Relaxed surfaces of Zr5Si3C (P63/mcm)

Miller indices refer to the conventional cell with roughly a = 7.9 Å, c = 5.6 Å. A slab's termination, or an adsorbate's site, needn't be the most stable one. Unless it was free, the lattice is the bulk crystal's, which may come from another functional.

A (11-22) slab (10 C, 30 Si and 50 Zr atoms), relaxed in r2SCAN:
90
Lattice="9.778 0 0 0 13.7952 0 0 0 25.6608" pbc="T T F"
Si 0.42 0 7.779
Zr 5.042 1.59 7.897
Zr 5.042 12.205 7.897
C 6.507 0 8.12
Zr 1.517 2.411 8.071
Si 9.207 4.11 8.133
Zr 6.496 4.557 8.07
Zr 6.496 9.238 8.07
Si 9.207 9.685 8.133
Zr 1.517 11.385 8.071
Zr 9.256 6.898 8.258
C 1.549 6.898 8.39
Zr 3.787 6.898 8.412
Si 3.856 4.075 8.497
Si 3.856 9.72 8.497
Si 2.875 0 8.69
Zr 8.114 1.575 8.897
Zr 8.114 12.22 8.897
Si 6.563 6.898 9.454
Zr 1.69 5.237 9.906
Zr 1.69 8.558 9.906
Si 5.972 2.78 10.237
Si 5.972 11.015 10.237
C 8.12 0 10.531
Zr 3.195 2.228 10.498
Zr 8.04 4.694 10.548
C 3.289 6.898 10.51
Zr 8.04 9.101 10.548
Zr 3.195 11.567 10.498
Zr 0.731 0 10.644
Zr 5.834 0 10.562
Si 0.413 2.799 10.643
Si 0.413 10.996 10.643
Zr 4.862 5.288 11.152
Si 9.607 6.898 11.242
Zr 4.862 8.507 11.152
Si 3.429 0 12.154
Zr 8.205 1.622 12.223
Zr 8.205 12.174 12.223
Si 2.765 4.124 12.573
Si 2.765 9.671 12.573
Zr 2.555 6.898 12.691
C 0 0 12.83
Zr 4.889 2.307 12.83
Zr 0 4.593 12.83
C 4.889 6.898 12.83
Zr 0 9.202 12.83
Zr 4.889 11.489 12.83
Zr 7.223 6.898 12.97
Si 7.012 4.124 13.088
Si 7.012 9.671 13.088
Zr 1.572 1.622 13.438
Zr 1.572 12.174 13.438
Si 6.349 0 13.507
Si 0.171 6.898 14.419
Zr 4.916 5.288 14.509
Zr 4.916 8.507 14.509
Zr 9.047 0 15.017
Si 9.365 2.799 15.018
Si 9.365 10.996 15.018
C 1.658 0 15.13
Zr 3.944 0 15.099
Zr 1.738 4.694 15.113
Zr 1.738 9.101 15.113
Zr 6.583 2.228 15.163
C 6.489 6.898 15.15
Zr 6.583 11.567 15.163
Si 3.806 2.78 15.424
Si 3.806 11.015 15.424
Zr 8.088 5.237 15.755
Zr 8.088 8.558 15.755
Si 3.215 6.898 16.206
Zr 1.664 1.575 16.764
Zr 1.664 12.22 16.764
Si 6.903 0 16.971
Si 5.922 4.075 17.164
Zr 5.991 6.898 17.249
Si 5.922 9.72 17.164
C 8.229 6.898 17.271
Zr 0.522 6.898 17.403
C 3.271 0 17.541
Si 0.571 4.11 17.528
Si 0.571 9.685 17.528
Zr 8.261 2.411 17.59
Zr 3.282 4.557 17.591
Zr 3.282 9.238 17.591
Zr 8.261 11.385 17.59
Zr 4.736 1.59 17.764
Zr 4.736 12.205 17.764
Si 9.358 0 17.882

A (10-10) slab (4 C, 12 Si and 20 Zr atoms), relaxed in r2SCAN:
36
Lattice="5.6721 0 0 0 7.9647 0 0 0 27.4669" pbc="T T F"
Si 4.254 1.671 7.575
Si 1.418 6.293 7.575
Zr 0 3.982 8.004
Zr 2.836 3.982 8.004
Zr 1.418 0.902 8.687
Zr 4.254 7.062 8.687
C 0 0 10.278
C 2.836 0 10.278
Zr 4.254 1.844 10.314
Si 1.418 3.215 10.278
Si 4.254 4.75 10.278
Zr 1.418 6.121 10.314
Zr 1.418 0.936 11.901
Zr 4.254 7.028 11.901
Zr 0 3.982 12.574
Zr 2.836 3.982 12.574
Si 4.254 1.61 13.073
Si 1.418 6.355 13.073
Si 1.418 2.373 14.394
Si 4.254 5.592 14.394
Zr 0 0 14.893
Zr 2.836 0 14.893
Zr 4.254 3.046 15.566
Zr 1.418 4.919 15.566
Si 4.254 0.767 17.189
Zr 1.418 2.139 17.152
C 0 3.982 17.188
C 2.836 3.982 17.188
Zr 4.254 5.826 17.152
Si 1.418 7.197 17.189
Zr 4.254 3.08 18.78
Zr 1.418 4.885 18.78
Zr 0 0 19.463
Zr 2.836 0 19.463
Si 1.418 2.311 19.892
Si 4.254 5.654 19.892

A (11-20) slab (6 C, 18 Si and 30 Zr atoms), relaxed in r2SCAN:
54
Lattice="5.6721 0 0 0 13.7952 0 0 0 26.6606" pbc="T T F"
Zr 4.254 0 7.697
Si 4.254 2.719 7.784
Si 4.254 11.077 7.784
Zr 1.418 1.646 8.477
Zr 1.418 12.15 8.477
Si 4.254 6.898 8.719
C 0.023 0 9.327
C 2.813 0 9.327
Zr 2.885 4.591 9.312
Zr 5.623 4.591 9.312
Zr 2.885 9.205 9.312
Zr 5.623 9.205 9.312
Si 1.418 6.898 10.043
Zr 4.254 1.601 10.352
Zr 4.254 12.194 10.352
Si 1.418 2.785 10.932
Si 1.418 11.011 10.932
Zr 1.418 0 11.214
Zr 4.254 6.898 11.529
Si 4.254 4.136 11.714
Si 4.254 9.66 11.714
Zr 1.418 5.294 12.386
Zr 1.418 8.501 12.386
Si 4.254 0 12.568
Zr 0 2.324 13.33
Zr 2.836 2.324 13.33
C 0 6.898 13.33
C 2.836 6.898 13.33
Zr 0 11.472 13.33
Zr 2.836 11.472 13.33
Si 1.418 0 14.093
Zr 4.254 5.294 14.274
Zr 4.254 8.501 14.274
Si 1.418 4.136 14.946
Si 1.418 9.66 14.946
Zr 1.418 6.898 15.131
Zr 4.254 0 15.447
Si 4.254 2.785 15.729
Si 4.254 11.011 15.729
Zr 1.418 1.601 16.309
Zr 1.418 12.194 16.309
Si 4.254 6.898 16.618
C 2.859 0 17.334
C 5.65 0 17.334
Zr 0.049 4.591 17.348
Zr 2.787 4.591 17.348
Zr 0.049 9.205 17.348
Zr 2.787 9.205 17.348
Si 1.418 6.898 17.942
Zr 4.254 1.646 18.183
Zr 4.254 12.15 18.183
Si 1.418 2.719 18.876
Si 1.418 11.077 18.876
Zr 1.418 0 18.963

A (10-11) slab (12 C, 36 Si and 60 Zr atoms), relaxed in r2SCAN:
108
Lattice="9.778 0 0 3.2903 14.5484 0 0 0 28.3007" pbc="T T F"
C 3.377 5.633 7.601
Zr 1.73 4.352 7.719
Zr 4.663 7.417 7.854
Zr 8.111 3.717 8.235
Zr 4.799 10.947 8.264
Si 9.642 6.103 8.545
Si 6.465 13.359 8.572
Si 2.771 9.139 8.712
Zr 3.241 1.448 8.782
Zr 4.783 4.493 8.844
Si 6.734 9.139 8.785
Si 6.07 1.995 8.858
Zr 9.458 8.847 9.014
Zr 11.498 11.72 8.966
Si 0.574 2.108 9.107
C 11.4 13.743 9.65
C 4.847 6.54 9.813
Zr 2.494 6.56 9.777
Zr 9.144 13.848 9.81
Zr 7.215 6.579 9.943
Zr 3.958 13.847 9.87
Si 2.585 3.748 10.313
Zr 6.664 11.432 10.39
Zr 9.598 4.305 10.624
Si 9.424 11.159 10.592
Zr 8.192 1.275 10.728
Si 6.841 3.847 10.68
Zr 4.946 8.604 10.93
Si 3.801 11.229 10.866
Si 6.619 14.233 11.009
Si 9.846 7.02 11.158
Zr 4.723 2.127 11.274
Zr 11.399 9.377 11.254
Zr 4.974 5.563 11.933
C 13.036 14.533 11.903
Zr 1.556 1.687 12.011
C 6.54 7.281 11.978
Zr 11.521 12.782 11.953
Zr 8.147 8.987 12.112
Si 6.373 0.233 12.589
Zr 1.705 5.093 12.635
Si 3.115 7.489 12.683
Zr 8.121 12.42 12.677
Si 6.03 10.554 13.026
Zr 4.887 13.186 13.029
Zr 8.126 5.974 13.108
Si 9.4 3.373 13.236
Zr 6.626 2.914 13.318
Zr 3.282 10.185 13.44
Si 10.256 10.7 13.434
Si 3.87 3.499 13.594
Zr 9.072 0.691 14.016
C 1.652 0.705 14.097
Zr 5.84 7.975 14.09
Zr 3.984 0.766 14.211
C 8.172 8.036 14.203
Zr 10.531 8.051 14.285
Si 5.955 5.242 14.706
Si 2.859 12.59 14.867
Zr 9.833 13.104 14.861
Zr 3.198 5.827 14.983
Si 10.202 5.369 15.065
Zr 1.698 2.768 15.193
Zr 8.228 10.104 15.272
Si 7.085 12.735 15.274
Si 6.71 1.252 15.618
Zr 4.994 10.87 15.624
Zr 8.12 3.648 15.665
Si 3.451 8.508 15.712
Zr 4.967 14.302 16.188
C 3.285 1.46 16.323
Zr 8.269 7.054 16.29
Zr 11.372 10.508 16.347
Zr 4.851 3.178 16.368
C 9.857 8.756 16.398
Zr 5.101 6.614 17.027
Zr 11.494 13.913 17.047
Si 9.757 1.721 17.143
Si 6.496 9.057 17.292
Zr 4.878 0.138 17.371
Si 9.314 12.061 17.434
Si 2.983 4.894 17.621
Zr 11.41 7.466 17.572
Zr 10.004 4.437 17.677
Si 3.691 12.131 17.709
Zr 6.451 11.858 17.911
Si 7.239 4.993 17.988
Zr 2.609 2.162 18.358
Zr 9.157 9.443 18.43
C 4.977 2.202 18.488
Zr 7.331 2.182 18.524
Zr 3.971 9.441 18.49
C 11.492 9.547 18.651
Si 9.25 6.633 19.194
Zr 11.395 11.57 19.335
Zr 3.657 14.443 19.286
Si 3.755 6.746 19.443
Zr 5.041 4.249 19.457
Zr 6.584 7.293 19.518
Si 6.381 14.151 19.516
Si 10.344 14.151 19.589
Si 6.65 9.931 19.729
Si 9.961 2.639 19.756
Zr 8.316 12.343 20.037
Zr 1.714 5.025 20.066
Zr 5.162 1.325 20.447
Zr 8.094 4.389 20.582
C 6.448 3.108 20.699

A (11-21) slab (8 C, 24 Si and 40 Zr atoms), relaxed in r2SCAN with the first 26 atoms held:
72
Lattice="9.778 0 0 0.0465 9.7779 0 0 0 27.1636" pbc="T T F"
Si 5.422 5.397 11.27
C 1.645 1.637 11.457
Zr 8.179 4.897 11.457
Zr 4.935 8.156 11.457
Si 7.692 7.656 11.644
Si 7.981 2.141 11.958
Si 2.179 7.971 11.958
Zr 0.07 0.07 12.154
Zr 3.22 0.947 13.028
Zr 0.962 3.216 13.028
Zr 6.534 0.015 13.086
C 3.29 3.275 13.086
Zr 5.618 3.334 13.145
Zr 3.36 5.602 13.145
Zr 0.047 6.534 13.086
Zr 6.511 6.48 14.019
Si 8.377 4.409 14.215
Si 4.449 8.356 14.215
Si 8.713 8.671 14.529
Zr 8.179 1.653 14.716
C 4.935 4.912 14.716
Zr 1.692 8.171 14.716
Si 1.158 1.153 14.903
Si 5.422 1.468 15.217
Si 1.494 5.415 15.217
Zr 3.36 3.344 15.414
Zr 9.628 9.582 7.709
Si 7.778 2.044 7.9
Si 2.081 7.768 7.9
Zr 4.882 1.287 8.171
Si 2.36 2.349 8.2
Zr 1.31 4.875 8.171
Si 4.045 4.026 8.253
C 8.222 8.183 8.409
Si 8.462 4.443 8.573
Si 4.483 8.44 8.573
Zr 6.772 6.74 8.948
C 0.043 0.043 9.841
Zr 6.335 3.335 9.753
Zr 3.365 6.319 9.753
Zr 7.481 0.04 9.865
Zr 2.371 0.083 9.914
Zr 0.094 2.37 9.914
Zr 0.076 7.481 9.865
Zr 3.216 3.201 10.82
Si 5.078 1.134 10.946
Si 1.158 5.073 10.946
Zr 6.495 4.187 16.249
Zr 4.218 6.475 16.249
C 6.596 6.564 16.336
Zr 9.754 3.313 16.405
Zr 8.936 6.584 16.358
Zr 6.627 8.904 16.358
Zr 3.359 9.738 16.405
Zr 9.76 9.714 17.138
Si 7.628 1.779 17.445
Si 1.815 7.619 17.445
Si 2.012 2.003 17.707
Zr 4.836 1.825 17.986
Zr 1.848 4.827 17.986
C 8.239 8.199 17.997
Si 4.626 4.604 18.399
Zr 6.623 6.591 18.483
Si 8.893 4.873 18.661
Si 4.915 8.869 18.661
Zr 9.706 2.183 19.406
Zr 9.767 7.481 19.41
Zr 2.229 9.695 19.406
Zr 7.528 9.731 19.41
Zr 6.831 3.4 19.49
Zr 3.432 6.815 19.49
C 9.802 9.756 19.756

A (21-32) slab (12 C, 36 Si and 60 Zr atoms), relaxed in r2SCAN with the first 42 atoms held:
108
Lattice="9.778 0 0 3.1973 16.604 0 0 0 26.6013" pbc="T T F"
Zr 4.842 7.677 11.339
Zr 6.441 15.979 11.339
Si 2.086 7.15 11.424
Si 4.645 10.478 11.388
Zr 6.558 0.3 11.464
Zr 6.511 12.547 11.602
Si 7.599 7.398 11.794
Zr 8.815 2.525 11.909
Zr 4.16 2.617 12.047
C 6.488 2.571 11.978
C 8.086 10.873 11.978
Si 8.573 14.349 12.163
Zr 9.662 9.199 12.355
Zr 6.418 4.842 12.493
Si 4.309 14.596 12.533
Zr 9.731 5.767 12.618
Si 11.528 11.268 12.568
Zr 11.33 14.069 12.618
Si 8.62 0.134 13.343
Zr 1.599 0.661 13.258
Si 1.401 3.462 13.308
Zr 3.197 8.963 13.258
Zr 6.511 9.888 13.383
Zr 3.267 5.531 13.521
Si 4.356 0.381 13.713
Zr 8.769 12.113 13.829
C 4.842 3.857 13.898
C 6.441 12.159 13.898
Zr 4.113 12.205 13.967
Si 5.329 7.332 14.083
Zr 6.418 2.183 14.274
Zr 6.371 14.43 14.412
Si 8.284 4.252 14.488
Zr 8.086 7.053 14.538
Si 10.843 7.58 14.452
Zr 9.685 15.355 14.538
Zr 9.731 1.947 15.177
Zr 11.33 10.249 15.177
Si 11.132 13.049 15.227
Zr 3.267 2.872 15.303
Si 8.573 9.722 15.263
Zr 3.221 15.119 15.441
Zr 9.908 13.352 7.546
Zr 3.06 14.474 7.911
C 9.716 0.098 7.994
Zr 9.912 9.927 7.975
Si 1.236 4.743 8.123
C 11.253 8.242 8.23
Zr 2.136 0.072 8.323
Zr 7.421 0.054 8.35
Si 11.913 11.776 8.315
Zr 2.972 6.786 8.578
Si 7.793 11.966 8.561
Zr 9.684 2.314 8.746
Zr 3.327 3.131 8.702
Zr 5.06 11.514 8.719
Si 4.985 8.727 8.821
Si 4.732 0.846 9.318
Zr 6.545 6.414 9.318
Zr 8.035 14.612 9.409
Si 5.211 14.265 9.533
Zr 9.781 7.311 9.649
Zr 6.51 2.99 9.848
Si 10.812 14.456 9.908
C 8.112 1.293 9.995
Zr 2.333 9.587 10.009
C 9.725 9.591 10.077
Si 8.646 4.759 10.159
Zr 7.36 9.669 10.197
Si 4.472 4.966 10.411
Zr 12.876 16.228 10.543
Si 1.777 1.68 10.601
Zr 9.677 11.892 10.622
Zr 3.208 12.783 10.694
Zr 1.671 4.464 10.753
Si 4.35 9.942 15.641
Zr 5.553 5.087 15.739
C 3.173 5.127 15.778
C 4.756 13.449 15.827
Zr 10.603 5.102 15.87
Si 2.121 0.293 16.024
Zr 6.401 11.768 16.137
Si 7.739 0.452 16.327
Zr 3.138 7.423 16.283
Zr 4.957 0.206 16.479
Zr 6.541 8.36 16.582
Si 8.172 13.919 16.576
Si 7.939 5.884 16.989
Zr 7.85 3.116 17.154
Zr 9.6 11.482 17.166
Zr 3.263 12.421 17.203
Zr 9.897 7.935 17.281
Si 5.124 2.833 17.402
Si 1.109 2.84 17.577
C 1.511 6.405 17.554
Zr 5.484 14.598 17.631
Zr 10.659 14.674 17.653
Si 1.976 9.927 17.895
C 3.11 14.694 17.897
Zr 0.079 0.265 18.022
Zr 3.072 4.919 17.967
Si 5.081 6.765 18.112
Zr 3.143 1.286 18.433
Zr 4.556 9.524 18.42
Si 7.295 10.358 18.376
Si 7.954 15.458 18.758
Si 5.513 12.013 18.862
Zr 7.971 12.889 19.157

A (21-32) slab (12 C, 36 Si and 60 Zr atoms), relaxed in r2SCAN:
108
Lattice="9.778 0 0 3.1973 16.604 0 0 0 25.8762" pbc="T T F"
Zr 11.358 12.149 7.436
Zr 10.047 3.723 7.58
Si 11.225 14.897 7.698
Zr 0.193 0.211 7.894
Zr 3.127 4.866 7.934
Si 8.502 11.779 7.924
C 3.183 7.078 8.006
Si 2.302 2.148 8.182
Si 4.182 11.838 8.165
Zr 5.38 7.057 8.322
C 4.922 15.27 8.318
Zr 10.673 7.088 8.366
Si 7.916 2.349 8.468
Zr 6.496 10.119 8.587
Zr 6.351 13.703 8.621
Zr 5.156 2.062 8.675
Zr 3.132 9.288 8.738
Si 8.23 15.931 9.021
Zr 8.037 5.002 9.348
Si 7.949 7.849 9.326
Zr 9.848 13.473 9.47
Si 5.23 4.707 9.638
Zr 3.332 14.285 9.553
Zr 9.786 10.008 9.736
Si 1.04 4.894 9.959
C 11.363 8.278 10.031
Zr 5.611 16.592 9.981
C 0.06 0.015 10.062
Zr 7.482 0.051 10.103
Si 12.018 11.692 10.087
Si 7.74 11.898 10.354
Zr 9.722 2.29 10.595
Zr 3.134 6.637 10.576
Si 5.024 8.7 10.597
Zr 3.22 3.148 10.665
Zr 4.996 11.519 10.762
Si 4.83 0.79 11.194
Zr 8 14.569 11.331
Zr 6.548 6.417 11.36
Zr 9.75 7.305 11.489
Zr 6.551 2.968 11.595
Si 5.251 14.218 11.555
Zr 2.279 9.553 11.913
Si 10.762 14.479 11.9
C 8.157 1.299 11.969
C 9.736 9.571 11.974
Si 8.682 4.709 12.065
Zr 7.383 9.635 12.052
Zr 3.146 16.21 12.301
Si 4.433 4.945 12.463
Zr 9.64 11.852 12.52
Si 1.799 1.671 12.562
Zr 3.108 12.725 12.585
Zr 1.637 4.474 12.655
Zr 4.804 7.685 13.221
Si 4.642 10.487 13.314
Zr 6.531 16.037 13.291
Zr 6.579 0.307 13.356
Si 2.008 7.214 13.413
Zr 6.493 12.553 13.575
Zr 8.836 2.524 13.824
Si 7.537 7.45 13.811
C 6.483 2.588 13.902
C 8.062 10.86 13.907
Zr 4.162 2.606 13.964
Si 8.654 14.284 13.976
Zr 9.668 9.191 14.281
Si 4.387 14.545 14.322
Zr 6.469 4.854 14.387
Zr 9.671 5.742 14.516
Zr 11.416 14.194 14.545
Si 11.389 11.369 14.682
Zr 1.445 0.64 15.114
Zr 3.221 9.011 15.212
Si 1.418 3.459 15.28
Zr 3.307 5.522 15.3
Zr 6.497 9.869 15.281
Si 8.479 0.261 15.522
Si 4.201 0.467 15.789
C 4.856 3.881 15.845
C 6.381 12.144 15.815
Zr 8.737 12.107 15.773
Si 5.401 7.265 15.917
Zr 4.027 12.171 15.895
Zr 6.434 2.15 16.14
Si 10.99 7.452 16.238
Zr 6.307 14.478 16.323
Zr 9.568 15.29 16.406
Si 8.27 4.31 16.55
Zr 8.182 7.157 16.528
Si 11.186 12.832 16.855
Zr 3.309 2.871 17.139
Zr 11.063 10.097 17.201
Zr 9.723 2.04 17.29
Zr 3.287 15.06 17.255
Si 8.303 9.81 17.408
Zr 5.546 5.071 17.51
Zr 1.061 5.102 17.555
C 4.716 13.493 17.558
Si 2.259 0.321 17.712
Si 4.139 10.011 17.694
C 3.258 5.081 17.871
Zr 3.314 7.293 17.942
Si 7.717 0.38 17.952
Zr 6.248 11.948 17.982
Si 8.191 13.866 18.178
Zr 6.172 8.436 18.296
Zr 4.861 0.009 18.44

A (21-31) slab (10 C, 30 Si and 50 Zr atoms), relaxed in r2SCAN with the first 31 atoms held:
90
Lattice="9.778 0 0 3.3368 13.4533 0 0 0 26.48" pbc="T T F"
Zr 5.618 4.038 11.096
Si 8.713 9.552 11.145
Zr 6.511 7.302 11.181
Si 5.469 12.217 11.189
Zr 11.47 9.112 11.448
Zr 3.22 1.694 11.56
Zr 6.534 0.805 11.843
Si 8.377 5.34 11.874
C 4.935 5.95 12.238
Si 11.272 6.56 12.602
Zr 3.337 11.096 12.632
Zr 6.651 10.206 12.915
Zr 8.179 2.788 13.027
Si 1.158 2.348 13.33
Zr 3.36 4.598 13.294
Si 7.739 13.137 13.286
Zr 4.253 7.862 13.379
C 6.581 7.934 13.422
Si 8.666 0.066 13.514
Zr 8.908 8.005 13.465
Zr 9.801 11.269 13.55
Si 5.422 2.73 13.558
Zr 4.982 13.079 13.817
Zr 6.511 5.661 13.929
Zr 9.824 4.771 14.212
Si 11.668 9.307 14.242
C 8.226 9.917 14.606
Zr 3.29 1.609 15.001
Si 4.784 10.527 14.971
Zr 6.604 0.719 15.284
Zr 1.692 6.755 15.396
C 11.362 11.427 7.976
Zr 6.419 2.925 8.067
Si 8.092 12.29 8.075
Zr 9.877 2.32 8.342
Zr 5.118 7.894 8.257
Si 10.759 5.002 8.539
C 0.078 0.107 8.602
Zr 10.877 13.369 8.587
Si 5.3 5.282 8.663
Si 7.805 8.019 8.654
Zr 9.895 10.188 8.676
Zr 2.316 0.096 8.826
Zr 3.217 3.411 8.979
Zr 8.055 5.233 9.007
Si 2.527 8.401 8.98
Zr 3.332 11.234 9.119
Si 4.959 1.118 9.342
Zr 6.553 10.322 9.369
C 1.664 2.002 9.872
Zr 9.893 7.107 10.175
Si 8.038 2.654 10.266
Zr 3.378 6.251 10.557
Si 4.367 9.054 10.739
Zr 8.218 12.224 10.755
Zr 9.873 0.668 10.987
Si 11.037 11.889 10.974
C 3.289 3.943 11.084
Zr 10.718 3.924 11.089
Si 7.739 3.643 15.703
Zr 6.647 8.545 15.667
Zr 7.495 11.798 15.68
Zr 9.736 1.752 15.848
Si 4.537 6.442 15.784
C 9.873 11.933 15.776
Zr 12.22 11.958 15.761
Si 2.12 4.001 15.935
Zr 4.951 3.676 16.069
Si 8.787 6.801 16.104
Zr 9.771 9.597 16.305
Si 5.126 13.259 16.588
Zr 3.22 8.783 16.677
C 8.189 0.456 17.009
Si 4.871 1.311 17.472
Zr 6.621 5.509 17.514
Zr 9.77 4.567 17.581
Zr 5.08 10.647 17.824
Si 10.61 7.326 17.916
Zr 9.911 12.458 17.862
Zr 7.487 2.326 18.05
Zr 2.302 2.391 18.093
Zr 3.25 5.674 18.053
Si 5.258 7.752 18.111
Si 7.826 10.576 18.158
C 9.828 2.409 18.318
Si 12.177 10.894 18.32
Zr 9.712 0.109 18.519
Zr 8.001 7.96 18.564
Si 4.902 3.58 18.782
Zr 6.731 12.967 18.75

A (20-21) slab (8 C, 24 Si and 40 Zr atoms), relaxed in r2SCAN with the first 27 atoms held:
72
Lattice="7.9647 0 0 3.9823 13.2766 0 0 0 26.6814" pbc="T T F"
C 7.965 4.847 11.184
Si 5.59 13.042 11.353
Zr 3.982 1.229 11.675
Zr 0.924 2.803 11.814
Zr 1.848 6.058 11.92
Si 4.749 6.058 11.92
Zr 8.889 9.313 12.026
Zr 3.982 10.888 12.166
Si 9.572 12.351 12.488
C 7.965 7.27 12.657
Si 6.357 2.188 12.826
Zr 3.982 3.652 13.148
Zr 7.041 5.227 13.288
Si 3.215 8.481 13.394
Zr 6.117 8.481 13.394
Zr 7.041 11.736 13.5
Zr 7.965 0.034 13.639
Si 2.375 1.498 13.961
C 7.965 9.693 14.13
Si 1.608 4.611 14.3
Zr 3.982 6.075 14.622
Zr 8.889 7.65 14.761
Si 4.749 10.905 14.867
Zr 9.813 10.905 14.867
Zr 4.906 0.883 14.973
Zr 7.965 2.458 15.113
Si 5.59 3.921 15.435
Si 7.36 12.123 7.683
Zr 10.08 12.347 7.708
Zr 7.106 2.111 7.831
Zr 3.96 3.376 7.895
Si 6.246 4.793 8.033
C 0.02 0.015 8.125
Si 5.697 8.599 8.719
Zr 8.185 9.549 8.658
Si 4.736 1.031 8.922
Zr 1.86 1.174 9.024
Zr 5.008 11.384 8.967
Zr 8.851 4.515 9.156
Zr 4.034 6.017 9.173
Si 9.559 7.289 9.447
C 7.981 2.403 9.735
Si 10.384 10.81 9.887
Zr 7.937 12.012 10.302
Zr 7.015 0.4 10.46
Si 3.183 3.672 10.472
Zr 6.096 3.661 10.532
Zr 7.03 6.902 10.53
Zr 3.836 8.488 10.599
Si 6.354 9.751 10.859
C 7.954 12.136 15.6
Si 6.373 7.193 15.951
Zr 3.835 8.474 16.192
Zr 7.028 10.049 16.235
Zr 2.103 0.044 16.289
Si 7.183 0.01 16.332
Zr 3.032 3.319 16.409
Zr 7.93 4.911 16.601
Si 2.387 6.141 16.853
C 3.997 1.247 17.066
Si 9.59 9.716 17.345
Zr 4.068 10.954 17.631
Zr 8.837 12.442 17.619
Zr 5.868 2.412 17.671
Si 0.801 2.466 17.792
Zr 4.891 5.553 17.803
Zr 8.29 7.535 18.005
Si 5.731 8.344 18.082
C 4.268 3.598 18.544
Si 6.279 12.224 18.821
Zr 7.952 0.226 18.974
Zr 3.146 1.733 18.968

A (10-12) slab (8 C, 24 Si and 40 Zr atoms), relaxed in r2SCAN:
72
Lattice="7.9647 0 0 0 14.9158 0 0 0 25.492" pbc="T T F"
C 0.143 0.172 7.803
Si 2.49 10.395 7.826
Si 1.59 3.335 8.133
Zr 7.126 1.981 8.338
Zr 7.761 5.269 8.305
Zr 3.78 12.676 8.327
Zr 4.911 9.531 8.426
Si 4.767 0.494 8.795
Si 7.13 7.983 8.819
Zr 1.863 0.598 8.965
Zr 4.069 3.097 9.096
Zr 2.002 8.056 9.072
Zr 0.126 10.617 9.081
Zr 7.125 14.023 9.367
Si 2.343 5.292 9.558
Zr 4.941 6.484 9.71
C 3.969 8.461 10.044
Si 5.611 11.597 10.071
Si 1.64 12.92 10.101
C 7.93 1.11 10.255
Si 6.347 4.142 10.31
Zr 3.039 10.587 10.836
Zr 0.924 3.148 10.926
Zr 0.027 6.367 10.972
Zr 4.113 13.818 10.991
Si 3.216 1.611 11.425
Si 0.768 9.08 11.425
Zr 5.878 9.091 11.447
Zr 6.097 1.633 11.502
Zr 3.954 4.292 11.822
Zr 7.826 11.747 11.838
Zr 0.917 0.159 12.082
Zr 3.026 7.588 12.101
Si 5.578 6.503 12.471
C 4.002 9.587 12.647
Si 6.332 14.02 12.727
C 0.019 2.185 12.845
Si 2.349 12.667 12.765
Si 1.596 5.269 13.021
Zr 7.008 4.184 13.391
Zr 4.9 11.613 13.41
Zr 3.843 0.025 13.654
Zr 7.937 7.48 13.669
Zr 1.896 2.681 14.045
Zr 2.114 10.139 13.99
Si 4.75 2.692 14.067
Si 7.199 10.161 14.067
Zr 4.009 5.405 14.52
Zr 0.13 12.87 14.501
Zr 4.906 8.624 14.566
Zr 7.022 1.184 14.656
Si 2.365 7.63 15.182
C 3.948 10.661 15.237
Si 1.628 0.174 15.421
C 7.952 3.31 15.448
Si 5.623 13.768 15.391
Zr 0.958 5.287 15.782
Si 6.326 6.48 15.934
Zr 3.143 12.665 16.125
Zr 4.109 1.155 16.411
Zr 5.985 3.716 16.42
Zr 0.087 8.675 16.396
Zr 5.845 11.174 16.527
Si 3.147 3.789 16.673
Si 0.785 11.278 16.697
Zr 0.929 2.241 17.066
Zr 3.779 6.503 17.187
Zr 3.143 9.791 17.153
Zr 7.762 14.012 17.165
Si 5.572 8.437 17.359
Si 6.473 1.376 17.666
C 4.125 11.6 17.689
